Relaxed structures: Fr2AsOF5

In Fr2AsOF5, a fraction x of the F atoms was replaced by Cl. Every composition used one cell of 9 atoms with 5 of these sites, and the atoms and the lattice relaxed.

Fr2AsOClF4 (I4mm), relaxed in PBEsol (doubtful: two programs disagree under PBEsol):
{"group": "I4mm", "cell": {"a": 6.797, "c": 9.243}, "sites": [["As", "2a", 0, 0, 0.2246], ["Cl", "2a", 0, 0, 0.484], ["F", "8c", 0.1879, 0.1879, 0.252], ["Fr", "4b", 0, 0.5, 0.4969], ["O", "2a", 0, 0, 0.0454]]}

Fr2AsOCl3F2 (Cm), relaxed in PBEsol (doubtful: two programs disagree under PBEsol):
{"group": "Cm", "cell": {"a": 9.773, "b": 9.448, "c": 7.17, "beta": 132.79}, "sites": [["As", "2a", 0.2735, 0.5, 0.5312], ["Cl", "2a", 0.0118, 0.5, 0.489], ["Cl", "4b", 0.25, 0.2541, 0.486], ["F", "2a", 0.0952, 0.5, 0.1834], ["F", "2a", 0.4337, 0.5, 0.4847], ["Fr", "4b", 0.2493, 0.2511, 0.9899], ["O", "2a", 0.4312, 0.5, 0.8479]]}

Fr2AsOCl5 (I4mm), relaxed in PBEsol:
{"group": "I4mm", "cell": {"a": 7.095, "c": 10.63}, "sites": [["As", "2a", 0, 0, 0.227], ["Cl", "2a", 0, 0, 0.4527], ["Cl", "8c", 0.2331, 0.2331, 0.2503], ["Fr", "4b", 0, 0.5, 0.0021], ["O", "2a", 0, 0, 0.0711]]}
